Relaxed surfaces of Bi12HfO20 (I23)

Miller indices refer to the conventional cell with roughly a = 10.2 Å. A slab's termination, or an adsorbate's site, needn't be the most stable one. Unless it was free, the lattice is the bulk crystal's, which may come from another functional.

A (211) slab (36 Bi, 3 Hf and 60 O atoms), relaxed in r2SCAN with the first 36 atoms held:
99
Lattice="8.8876 0 0 0 14.5134 0 0 0 28.1481" pbc="T T F"
O 0.628 6.441 11.69
Bi 5.984 1.185 12.087
O 6.553 12.576 12.269
Bi 3.064 5.874 12.405
Bi 0.059 8.291 12.432
O 2.175 8.998 12.45
Bi 0.102 13.479 12.402
O 6.578 7.257 12.551
O 8.1 0.816 12.69
O 4.827 4.567 12.845
O 4.827 9.946 12.845
Bi 2.038 2.22 13.086
O 1.865 0 13.314
Bi 6.689 10.859 13.687
Bi 3.726 13.328 13.683
O 2.376 11.76 13.809
O 2.175 4.699 13.863
O 6.671 2.762 14.04
Bi 3.064 9.674 14.197
O 3.709 1.937 14.28
O 0.331 7.257 14.398
O 3.966 7.257 14.398
Hf 5.925 7.257 14.398
O 8.301 12.772 14.403
Bi 0.059 5.037 14.485
O 0.746 2.558 14.874
Bi 5 3.654 14.881
O 0.628 10.01 15.045
O 5.339 11.752 14.982
Bi 7.963 1.383 15.226
O 6.578 5.657 15.321
O 6.578 8.856 15.321
Bi 0.764 12.096 15.823
O 3.59 13.697 15.879
Bi 0.059 8.442 16.276
O 0.628 5.319 16.458
O 6.658 13.398 7.852
Bi 5.965 0.78 8.144
O 8.2 1.236 8.24
Bi 8.882 13.459 8.33
Bi 6.356 6.33 8.4
O 3.873 0.311 8.498
O 1.715 2.893 8.705
O 5.636 8.214 8.731
Bi 7.9 9.582 9.022
O 8.125 7.299 9.052
O 2.06 12.481 9.15
Bi 3.542 3.12 9.645
O 8.158 4.64 9.619
Bi 0.868 5.933 9.608
O 8.138 12.05 9.744
Bi 0.076 2.25 9.848
O 3.851 10.235 9.905
Hf 2.854 14.187 9.99
O 0.841 0.12 10.14
O 6.275 0.102 10.237
O 5.437 5.627 10.16
O 0.712 9.303 10.186
Bi 5.978 12.347 10.224
O 6.716 9.834 10.744
Bi 2.13 10.99 10.723
O 6.277 2.81 10.841
Bi 4.915 8.679 10.814
O 2.432 4.447 10.901
O 3.287 1.543 11.031
O 3.722 13.068 11.345
Bi 6.713 4.791 11.578
Bi 3.164 6.205 16.465
Bi 3.011 1.057 16.563
O 5.203 1.698 16.635
Bi 5.909 13.097 16.575
O 0.736 0.092 16.728
O 2.175 8.004 17.007
O 7.767 11.748 16.992
O 7.824 2.71 17.065
Bi 5.046 9.541 17.29
O 4.809 7.248 17.404
Bi 6.769 6.102 17.593
O 5.313 4.593 17.946
Bi 0.62 3.847 18.031
O 5.224 11.864 18.107
O 6.795 9.18 18.317
Bi 6.191 2.163 18.379
O 0.687 9.82 18.373
O 3.307 0.034 18.535
O 7.056 0.145 18.494
O 2.519 5.542 18.598
Hf 0.112 14.447 18.57
O 8.008 4.838 18.979
Bi 7.85 10.965 18.957
Bi 3.049 12.338 18.968
Bi 2.068 8.412 19.125
O 3.672 9.638 19.074
O 0.673 12.672 19.084
O 3.647 2.753 19.332
Bi 4.079 4.712 19.665
O 0.975 1.217 19.787
Bi 2.933 0.856 20.485
O 3.224 13.214 20.806

A (110) slab (24 Bi, 2 Hf and 40 O atoms), relaxed in r2SCAN with the first 28 atoms held:
66
Lattice="8.8876 0 0 -2.9625 8.3793 0 0 0 29.5654" pbc="T T F"
O 6.553 1.482 11.97
Bi 0.102 6.383 12.189
Bi 3.726 7.665 12.34
Bi 0.102 2.197 12.537
O 3.615 5.113 12.754
O 2.376 0.005 12.896
O 6.553 6.25 13.092
Bi 5.984 4.277 13.374
Bi 3.726 1.425 13.571
O -0.787 3.655 13.712
O 1.865 2.637 13.844
O 8.301 0.584 13.916
O 2.376 7.79 13.908
Bi 2.038 4.673 14.757
Bi -2.199 7.668 14.809
O 3.709 3.831 15.649
O 3.59 0.647 15.658
O 4.827 6.827 15.722
O 6.671 4.666 15.853
Bi 3.064 8.178 15.994
Bi -0.925 2.878 16.191
O 0.746 4.072 16.474
O 2.175 6.432 16.669
O 0.653 0.923 16.812
Bi 5 5.018 17.028
Bi 3.022 1.879 17.226
Bi 0.059 6.413 17.377
O 5.138 2.482 17.595
Bi 8.312 0.915 7.794
O 1.286 2.162 8.095
O -2.193 7.867 8.411
O 6.947 4.526 8.542
O 3.95 0.463 8.669
Bi 0.18 4.009 8.878
Bi 2.189 7.092 8.957
O 3.839 8.311 9.124
O 8.083 2.231 9.54
Bi 2.175 0.739 9.624
O 3.685 5.194 9.596
Bi 6.093 5.947 9.76
Bi 5.878 2.28 10.126
O -0.71 6.651 10.324
O 1.006 4.162 10.936
Hf 3.014 4.241 11.119
O 1.918 7.21 11.104
O 3.653 2.398 11.169
O 6.219 4.166 11.214
Hf 0.031 0.066 18.446
O 6.968 0.054 18.396
O 7.78 3.062 18.351
O 3.196 0.023 18.461
O 6.551 6.525 18.629
O 0.582 5.738 19.241
Bi 6.116 2.112 19.439
Bi 0.613 3.537 19.806
Bi 2.934 6.486 19.941
O 0.707 1.016 19.969
O 5.334 4.175 20.025
O 3.593 2.2 20.441
Bi 2.994 0.238 20.609
Bi 6.683 5.696 20.687
O 2.082 8.068 20.897
O -1.011 3.869 21.023
O 2.223 4.745 21.155
O 4.573 6.123 21.47
Bi 4.017 3.952 21.771

A (111) slab (48 Bi, 4 Hf and 80 O atoms), relaxed in r2SCAN with the first 59 atoms held:
132
Lattice="14.5134 0 0 7.2567 12.5689 0 0 0 25.9892" pbc="T T F"
O 15.329 2.482 10.773
O 8.998 10.621 10.773
O 19.212 12.034 10.773
O 12.772 4.194 10.974
O 19.008 8.963 10.974
O 11.76 11.98 10.974
Bi 8.291 2.224 11.62
Bi 5.037 4.277 11.62
Bi 8.442 6.068 11.62
Hf 14.513 8.379 11.56
Bi 13.479 2.194 11.662
Bi 20.387 10.576 11.662
Bi 9.674 12.368 11.662
O 7.257 4.19 11.892
O 6.441 1.482 12.188
O 10.01 4.837 12.188
O 5.319 6.25 12.188
O 14.513 6.533 12.213
O 12.914 9.303 12.213
O 16.113 9.303 12.213
O 17.071 4.666 12.307
Bi 12.096 5.615 12.324
Bi 18.116 7.668 12.324
O 10.018 8.021 12.307
Bi 13.328 11.855 12.324
O 16.451 12.451 12.307
O 0 0 12.564
O 14.513 3.105 13.425
O 9.946 11.016 13.425
O 19.081 11.016 13.425
Bi 10.911 0.483 13.598
Bi 2.22 2.878 13.598
Bi 8.639 9.208 13.598
O 8.998 2.242 13.735
O 4.699 3.655 13.735
O 8.073 6.672 13.735
O 4.495 0.584 13.937
O 11.76 3.601 13.937
O 5.515 8.384 13.937
Hf 0 0 14.523
Bi 5.874 2.197 14.625
Bi 9.674 3.988 14.625
Bi 6.222 6.383 14.625
Bi 15.548 6.413 14.582
Bi 12.294 8.467 14.582
Bi 15.699 10.258 14.582
O 14.513 8.379 14.854
O 1.599 0.923 15.176
O 12.914 0.923 15.176
O 13.697 5.671 15.151
O 17.267 9.027 15.151
O 12.576 10.44 15.151
O 7.257 10.722 15.176
Bi 13.328 3.475 15.287
O 16.451 4.072 15.269
O 9.814 8.855 15.269
Bi 19.353 9.805 15.287
Bi 10.859 11.858 15.287
O 17.275 12.211 15.269
O 5.627 3.134 7.521
O 8.986 3.306 7.521
O 7.157 6.129 7.521
Bi 8.224 0.787 7.816
Bi 3.826 5.054 7.816
Bi 9.72 6.729 7.816
O 16.385 6.215 7.939
O 11.704 7.841 7.939
O 15.452 11.082 7.939
O 6.045 0.173 8.153
Hf 7.257 4.19 8.187
O 11.341 5.148 8.153
O 4.385 7.247 8.153
Bi 13.018 6.49 8.722
Bi 16.897 8.029 8.722
Bi 13.625 10.619 8.722
Bi 12.302 0.078 8.762
Bi 1.173 1.876 8.762
Bi 8.295 10.615 8.762
O 0 0 8.975
O 2.727 0.675 9.232
Bi 5.112 1.746 9.159
O 12.566 2.024 9.232
Bi 10.445 3.554 9.159
Bi 6.213 7.268 9.159
O 6.478 9.87 9.232
O 9.692 0.529 9.32
O 2.869 3.911 9.32
O 9.209 8.129 9.32
O 7.287 2.309 9.384
O 5.613 5.104 9.384
O 8.871 5.156 9.384
O 14.513 8.379 9.553
O 11.987 6.916 10.539
O 17.043 6.923 10.539
O 14.509 11.298 10.539
Bi 15.89 4.996 10.62
Bi 10.895 8.879 10.62
Bi 16.755 11.263 10.62
O 7.257 4.19 15.448
O 4.645 2.691 16.398
O 9.861 2.677 16.398
O 7.264 7.201 16.398
O 15.866 6.675 16.746
O 12.361 8.06 16.746
O 15.313 10.403 16.746
Bi 8.715 0.858 16.896
Bi 3.642 4.593 16.896
O 11.857 4.768 16.879
Bi 9.413 7.118 16.896
O 18.969 7.884 16.879
O 12.715 12.485 16.879
Bi 12.287 0.255 17.343
Bi 1.334 1.801 17.343
Bi 8.149 10.513 17.343
Hf 7.257 4.19 17.409
Bi 13.623 6.481 17.432
Bi 16.602 8.557 17.432
Bi 13.315 10.099 17.432
O 0 0 17.64
O 2.862 0.515 17.778
O 12.636 2.221 17.778
O 6.272 9.833 17.778
O 7.286 2.306 17.943
O 5.61 5.106 17.943
O 8.874 5.157 17.943
Bi 4.796 1.433 18.15
Bi 10.875 3.437 18.15
Bi 6.099 7.699 18.15
O 10.222 0.787 18.277
O 2.827 3.322 18.277
O 14.513 8.379 18.283
O 8.72 8.459 18.277

A (301) slab (48 Bi, 4 Hf and 80 O atoms), relaxed in r2SCAN with the first 48 atoms held:
132
Lattice="10.2625 0 0 5.1312 16.2264 0 0 0 27.8692" pbc="T T F"
Bi 4.992 0.486 11.603
O 8.887 10.469 11.62
O 6.262 14.412 11.597
O 10.124 3.751 11.902
Bi 10.402 5.805 11.873
O 7.661 7.547 11.951
O 2.601 7.809 12.038
Hf 5.131 12.981 12.312
O 7.733 1.927 12.586
O 2.53 2.189 12.673
O 4.993 5.985 12.722
Bi 5.271 3.931 12.751
Bi 10.123 9.25 13.021
O 6.262 11.551 13.027
O 8.887 15.493 13.003
O 1.902 5.288 13.152
Bi 13.578 16.136 13.216
O 11.638 15.405 13.266
O 13.492 10.576 13.515
Bi 6.947 16.047 13.481
O 5.27 8.596 13.592
O 14.263 13.696 13.742
Bi 3.279 6.932 13.79
Bi 6.984 7.197 13.879
Bi 12.115 12.274 13.991
O 9.132 5.775 14.127
Bi 8.41 12.539 14.079
O 10.401 10.876 14.277
Bi 1.816 3.424 14.388
O 8.361 8.896 14.355
O 6.507 4.066 14.603
Bi 8.447 3.336 14.653
O 7.033 14.184 14.717
O 11.393 7.921 14.842
Bi 4.992 10.222 14.848
O 3.755 3.979 14.866
O 10.124 13.486 15.147
Bi 10.402 15.54 15.118
O 2.53 1.056 15.196
O 7.733 1.319 15.284
Hf 10.262 6.491 15.557
O 7.733 11.662 15.831
O 12.792 11.925 15.918
Bi 5.271 13.667 15.997
O 4.993 15.721 15.968
O 3.755 9.002 16.249
Bi 4.992 2.76 16.267
O 11.393 5.06 16.273
Bi 12.81 8.611 7.619
O 5.652 10.84 7.635
Bi 6.169 8.862 7.733
O 3.732 2.333 7.769
O 2.692 6.425 7.961
Bi 2.963 0.369 8.159
O 10.798 7.971 8.179
Bi 10.758 5.902 8.262
Bi 11.863 16.217 8.407
O 1.102 1.04 8.532
O 5.406 5.101 8.619
O 7.344 14.04 8.667
O 12.84 14.301 8.667
O 4.439 8.335 8.808
Bi 5.503 12.601 8.75
O 8.509 0.847 8.92
Hf 4.902 3.245 9.001
O 12.467 9.971 9.185
O 7.397 8.879 9.378
O 10.131 12.431 9.529
O 6.131 1.858 9.692
Bi 10.303 10.357 9.694
Bi 15.188 15.852 9.723
O 9.07 5.757 9.773
Bi 3.678 6.11 9.845
O 11.747 5.514 10.103
O 10.748 15.299 10.15
Bi 7.117 6.288 10.229
O 6.929 11.831 10.156
O 3.236 0.708 10.278
Bi 8.349 13.49 10.383
O 3.823 3.865 10.505
Bi 12.252 13.606 10.515
O 4.139 12.32 10.685
Bi 1.711 2.53 10.759
Bi 8.434 2.737 10.796
O 10.264 1.132 11.189
Bi 3.218 9.785 11.349
Bi 6.901 9.892 11.298
O 13.553 15.199 11.258
O 7.007 4.479 11.443
O 11.51 10.533 11.529
O 6.379 8.939 16.34
O 12.138 14.993 16.427
Bi 8.35 9.687 16.521
O 8.421 4.273 16.611
Bi 12.032 9.58 16.572
O 10.264 2.113 16.68
Bi 8.434 0.508 17.074
Bi 1.711 0.715 17.11
O 9.27 7.151 17.185
Bi 7.121 5.866 17.354
O 8.954 15.606 17.364
Bi 3.218 5.981 17.486
O 3.236 2.538 17.591
Bi 12.248 13.184 17.64
O 5.617 4.172 17.72
O 12.061 7.641 17.714
O 6.615 13.958 17.766
Bi 8.809 13.362 18.025
Bi 10.056 3.62 18.146
O 14.201 13.715 18.096
O 6.131 1.387 18.177
Bi 5.172 9.115 18.175
O 5 7.041 18.34
O 12.528 10.593 18.491
O 7.336 9.501 18.684
Hf 4.902 0 18.869
O 8.509 2.398 18.95
Bi 10.634 6.871 19.119
O 9.57 11.137 19.061
O 7.708 5.171 19.203
O 2.212 5.432 19.202
O 1.102 2.206 19.338
O 10.537 14.371 19.25
Bi 6.732 3.255 19.462
Bi 5.627 13.57 19.608
Bi 2.963 2.876 19.71
O 5.666 11.501 19.69
O 7.823 13.046 19.908
O 3.732 0.913 20.1
Bi 11.3 10.61 20.137
O 10.783 8.632 20.234
Bi 7.679 10.861 20.251

A (211) slab (36 Bi, 3 Hf and 60 O atoms), relaxed in r2SCAN with the first 38 atoms held:
99
Lattice="8.8876 0 0 0 14.5134 0 0 0 27.4359" pbc="T T F"
O 6.553 5.319 11.557
Bi 0.059 1.034 11.72
O 2.175 1.742 11.738
Bi 0.102 6.222 11.69
Bi 3.064 13.131 11.693
O 6.578 0 11.839
O 8.1 8.073 11.978
O 4.827 2.689 12.133
O 4.827 11.824 12.133
Bi 2.038 9.476 12.374
O 1.865 7.257 12.601
Bi 6.689 3.602 12.974
Bi 3.726 6.071 12.971
O 2.376 4.503 13.097
O 2.175 11.956 13.151
O 6.671 10.018 13.327
Bi 3.064 2.417 13.484
O 3.709 9.194 13.568
O 0.331 0 13.686
O 3.966 0 13.686
Hf 5.925 0 13.686
O 8.301 5.515 13.69
Bi 0.059 12.294 13.773
O 0.746 9.814 14.161
Bi 5 10.911 14.169
O 0.628 2.753 14.333
O 5.339 4.495 14.27
Bi 7.963 8.639 14.514
O 6.578 1.599 14.609
O 6.578 12.914 14.609
Bi 0.764 4.84 15.111
O 3.59 6.441 15.167
Bi 0.059 1.185 15.564
O 0.628 12.576 15.746
Bi 6.027 5.874 15.883
Bi 3.022 8.291 15.909
O 5.138 8.998 15.927
Bi 3.064 13.479 15.879
O 7.913 8.507 7.519
Bi 0.191 6.169 7.575
O 4.555 6.868 7.662
O 1.601 10.27 7.717
Bi 6.334 13.539 7.709
O 5.697 0.95 8.057
Bi 5.832 8.558 8.098
Bi 7.784 2.259 8.226
O 2.003 5.21 8.22
O 8.122 0.032 8.262
Bi 3.4 10.707 8.658
O 7.997 4.89 8.758
O 8.14 11.896 8.818
Bi 0.846 13.212 8.831
Hf 3.067 6.868 8.965
Bi 0.102 9.565 9.015
O 1.035 7.474 9.058
O 3.812 2.951 9.246
O 0.691 2.073 9.337
O 5.398 12.857 9.463
Bi 5.884 5.064 9.601
O 3.548 8.811 9.567
O 6.422 7.3 9.662
O 6.705 2.63 9.998
Bi 2.051 3.625 10.005
O 6.338 9.985 10.137
Bi 4.934 1.427 10.231
O 2.319 11.62 10.163
O 3.714 5.859 10.452
O 0.661 13.705 10.874
Bi 6.656 12.089 10.961
Bi 6.041 8.452 11.555
O 0.61 7.265 15.792
O 7.85 9.973 16.209
O 2.166 0.836 16.261
O 7.768 4.503 16.267
O 4.848 0.039 16.448
Bi 5.055 2.214 16.576
Bi 0.514 10.98 17.32
O 5.094 11.745 17.32
O 5.141 4.804 17.405
O 6.823 1.938 17.577
O 0.704 2.614 17.555
O 7.08 7.369 17.589
Bi 6.554 13.403 17.566
Hf 0.151 7.206 17.723
Bi 6.126 9.498 17.734
O 2.694 7.159 17.765
O 2.608 13.257 18.012
Bi 7.931 3.71 18.27
Bi 2.081 1.146 18.444
O 3.752 2.271 18.361
Bi 3.156 5.101 18.426
O 7.86 11.738 18.37
O 0.598 5.451 18.452
O 0.776 8.801 18.705
O 4.015 9.532 18.683
Bi 3.993 12.071 19.144
O 5.484 13.492 19.356
Bi 2.754 8.237 19.736
O 3.628 6.262 20.045

A (332) slab (60 Bi, 5 Hf and 100 O atoms), relaxed in r2SCAN with the first 68 atoms held:
165
Lattice="14.5134 0 0 0 17.0184 0 0 0 27.0619" pbc="T T F"
Bi 8.639 2.718 11.291
Bi 13.131 8.37 11.335
Hf 7.257 6.189 11.617
O 9.194 10.328 11.643
O 5.515 1.966 11.768
Bi 6.071 9.744 11.764
O 8.073 0.244 11.868
O 0 10.489 11.876
Bi 1.185 3.923 12.078
O 5.657 7.211 12.099
O 8.856 7.211 12.099
O 0 13.697 12.183
Bi 12.294 2.159 12.389
O 2.762 5.966 12.414
Bi 2.22 13.503 12.393
O 4.699 14.292 12.393
Bi 10.859 5.621 12.493
O 12.576 4.201 12.606
O 7.257 4.484 12.581
O 8.998 12.9 12.639
O 11.76 14.274 12.601
Bi 1.034 0.137 12.747
O 0 2.121 12.672
Bi 6.222 0.115 12.794
Bi 10.911 11.145 12.81
O 2.753 2.81 12.852
Bi 4.84 3.6 12.85
O 9.814 2.661 12.998
O 2.689 9.11 12.994
O 11.824 9.11 12.994
O 4.495 11.303 13.126
Bi 9.674 14.775 13.211
O 13.697 16.524 13.436
Bi 1.383 7.359 13.479
Bi 5.874 13.011 13.523
Hf 0 10.83 13.805
O 1.937 14.97 13.831
O 12.772 6.607 13.956
Bi 13.328 14.385 13.952
O 0.816 4.886 14.056
O 7.257 15.13 14.064
Bi 8.442 8.564 14.266
O 1.599 11.853 14.287
O 12.914 11.853 14.287
O 7.257 1.32 14.371
Bi 9.476 1.126 14.581
O 11.956 1.915 14.581
Bi 5.037 6.8 14.577
O 10.018 10.607 14.602
Bi 3.602 10.263 14.681
O 1.742 0.523 14.827
O 4.503 1.897 14.789
O 5.319 8.843 14.794
O 0 9.125 14.769
Bi 8.291 4.779 14.935
O 7.257 6.762 14.86
Bi 13.479 4.757 14.982
O 10.01 7.451 15.04
Bi 12.096 8.241 15.038
Bi 3.654 15.786 14.998
O 2.558 7.303 15.186
O 4.567 13.751 15.182
O 9.946 13.751 15.182
O 11.752 15.944 15.314
Bi 2.417 2.398 15.399
O 6.441 4.147 15.624
Bi 13.131 0.634 15.711
Bi 8.639 12 15.667
O 14.487 9.558 7.054
O 0.803 0.306 7.724
Bi 0.762 11.586 7.684
O 14.222 3.231 7.942
Bi 12.528 9.502 8.071
O 4.335 5.033 8.241
Bi 2.447 3.747 8.292
O 11.486 4.428 8.253
Bi 1.215 8.16 8.28
O 13.254 11.455 8.391
Bi 11.008 2.102 8.564
O 8.949 3.298 8.622
O 1.989 10.128 8.64
O 12.526 0.376 8.861
O 4.139 2.387 8.927
Bi 9.486 5.231 8.855
Bi 1.299 15.606 8.933
O 3.321 16.398 8.915
Hf 14.387 1.428 8.96
Bi 5.788 3.897 9.109
O 13.752 8.025 9.067
Bi 13.306 4.605 9.214
O 13.104 14.466 9.494
O 0.875 12.556 9.614
O 1.96 5.23 9.71
O 7.354 5.619 9.751
O 1.541 2.372 9.854
O 12.682 2.753 10.049
Bi 8.448 16.314 9.998
O 7.298 8.852 10.234
O 11.922 9.654 10.2
Bi 4.625 14.797 10.197
O 10.09 1.359 10.315
Bi 3.537 0.998 10.351
O 1.806 8.174 10.43
Bi 9.336 8.661 10.435
O 0.277 16.874 10.395
Bi 3.59 6.465 10.495
O 4.497 9.587 10.481
Bi 13.477 12.601 10.471
Bi 12.316 16.041 10.546
Bi 8.257 12.654 10.631
O 7.355 14.561 10.6
O 10.104 15.283 10.647
O 5.416 16.649 10.639
O 4.829 4.567 10.918
O 9.873 4.569 10.876
Bi 2.501 10.145 10.899
O 2.565 15.02 10.926
O 11.632 6.775 10.982
O 6.483 11.946 11.368
O 9.136 2.659 16.003
Hf 7.262 15.411 15.972
Bi 6.04 1.702 16.135
O 7.96 9.228 16.321
O 5.565 11.17 16.322
Bi 1.303 13.142 16.33
O 5.696 16.533 16.323
O 14.454 6.18 16.387
O 8.908 16.396 16.357
O 0.004 2.613 16.54
Bi 12.113 11.461 16.471
Bi 2.078 5.997 16.831
O 4.915 6.628 16.807
O 7.162 13.638 16.779
Bi 10.654 15.047 16.829
O 2.863 15.183 16.848
Bi 5.986 9.202 16.891
Bi 0.804 9.467 16.889
O 14.496 11.476 16.903
O 8.963 5.315 17.025
O 11.728 6.625 17.017
O 2.904 12.039 17.018
O 12.516 13.444 17.065
O 2.993 1.226 17.16
O 11.585 1.215 17.212
Bi 10.813 3.311 17.205
O 10.039 11.871 17.169
Bi 4.829 13.011 17.166
Bi 9.753 7.18 17.257
O 13.453 8.908 17.468
O 4.415 3.607 17.574
Bi 5.927 4.945 17.586
Bi 1.483 16.55 17.774
O 1.412 7.403 18.168
Bi 13.562 6.783 18.305
O 0.69 14.373 18.286
O 12.527 15.883 18.446
Hf 14.424 2.999 18.453
O 13.383 4.601 18.514
Bi 13.3 14.064 18.956
Bi 3.411 1.985 19.088
O 10.349 2.655 19.072
O 1.757 3.227 19.079
Bi 11.557 0.835 19.327
O 13.45 1.61 19.427
O 2.412 0.091 19.509

A (310) slab (48 Bi, 4 Hf and 80 O atoms), relaxed in r2SCAN with the first 66 atoms held:
132
Lattice="10.2625 0 0 -5.1312 16.2264 0 0 0 29.8131" pbc="T T F"
O 6.262 2.53 11.853
O 2.601 15.953 11.965
O 7.033 5.651 12.081
O 5.27 11.701 12.144
O -2.601 15.865 12.228
O -1.902 10.939 12.444
O 6.507 8.782 12.463
Bi 1.853 1.567 12.577
O 4 4.676 12.569
Bi 5.271 6.93 12.598
O 3.755 9.044 12.55
Bi 8.41 1.478 12.842
O -0.138 6.08 12.779
Bi -0.14 12.272 12.798
Bi 1.816 8.567 13.105
Bi -1.816 8.832 13.193
Hf 5.131 3.245 13.284
Bi 3.315 13.885 13.375
Bi -3.315 14.15 13.463
Bi 8.41 5.012 13.726
O 10.124 0.41 13.789
Bi 4.992 10.445 13.77
O 4 1.815 13.999
Bi 1.853 4.924 13.991
O -1.376 13.673 14.017
Bi 0.14 15.787 13.97
O 3.23 11.778 14.124
O 1.376 13.935 14.105
O 2.53 6.852 14.34
O 0.138 11.016 14.424
O 7.033 0.84 14.487
O 7.733 6.764 14.603
O 6.262 3.961 14.714
O 6.262 12.266 15.099
O -2.53 9.462 15.21
O -3.23 15.387 15.326
O 0.138 5.21 15.389
O 2.53 9.375 15.473
O 1.376 2.291 15.708
O 3.23 4.448 15.689
Bi 0.14 0.439 15.843
O 8.887 2.554 15.796
Bi 1.853 11.303 15.823
O 4 14.412 15.814
Bi 4.992 5.781 16.043
O -0.138 15.816 16.024
Bi -1.853 11.214 16.087
Bi 6.947 2.076 16.35
Bi 3.315 2.341 16.438
Hf 5.131 12.981 16.529
Bi -1.816 7.395 16.62
Bi 1.816 7.66 16.708
Bi -0.14 3.955 17.015
O -0.138 10.146 17.034
Bi -1.853 14.748 16.971
Bi 5.271 9.297 17.215
O 4 11.551 17.244
Bi 1.853 14.66 17.236
O 3.755 7.182 17.263
O 8.361 5.288 17.369
O 6.507 7.444 17.35
O 7.661 0.361 17.586
O 5.27 4.526 17.669
O -3.23 10.576 17.732
O 2.601 0.274 17.848
O -4 13.696 17.96
Bi 7.113 1.843 7.746
O 7.855 3.629 8.385
Bi 0.489 13.324 8.389
O 2.458 12.772 8.628
O 2.417 6.038 8.938
O 1.387 9.084 8.93
O 5.443 1.998 8.975
O 8.415 1.057 9.174
O -1.642 15.545 9.266
O 1.129 15.121 9.403
Bi 3.134 7.87 9.53
O -0.412 11.805 9.525
Bi -0.199 2.733 9.692
O 5.331 12.799 9.722
Bi 3.133 15.152 10.023
Hf 0.181 9.948 10.13
Bi 3.528 11.738 10.187
Bi -3.388 15.045 10.196
Bi 3.294 4.521 10.269
Bi 4.779 0.63 10.437
Bi 6.819 4.169 10.373
O 4.655 6.537 10.645
Bi 0.061 6.339 10.714
Bi -3.366 11.478 10.759
O 3.155 2.014 10.901
O 1.296 4.259 10.87
O -0.881 8.449 10.866
O 8.781 3.742 11.001
O 0.163 1.262 11.159
O -2.575 13.383 11.216
O 1.906 7.332 11.258
O 2.7 13.275 11.353
O 1.263 10.455 11.631
O 1.263 5.772 18.182
O 2.7 2.951 18.46
O 7.688 2.844 18.597
O 1.906 8.895 18.556
O 0.163 14.964 18.654
O -1.482 12.485 18.812
O -0.881 7.777 18.947
O 1.296 11.968 18.943
O 3.155 14.213 18.912
Bi 6.897 4.749 19.055
Bi 0.061 9.887 19.1
O 4.655 9.689 19.168
Bi -3.443 12.058 19.44
Bi 4.779 15.596 19.376
Bi 3.294 11.706 19.544
Bi 6.875 1.181 19.617
Bi 3.528 4.489 19.626
Hf 0.181 6.278 19.683
Bi 3.133 1.074 19.79
O 5.331 3.427 20.091
Bi -0.199 13.493 20.121
O -0.412 4.422 20.288
Bi 3.134 8.356 20.283
O 1.129 1.106 20.41
O 8.62 0.681 20.547
O -1.848 15.17 20.639
O 5.443 14.228 20.838
O 1.387 7.143 20.883
O 2.417 10.189 20.875
O 2.458 3.455 21.185
Bi 0.489 2.903 21.424
O -2.408 12.597 21.428
Bi -3.149 14.383 22.067
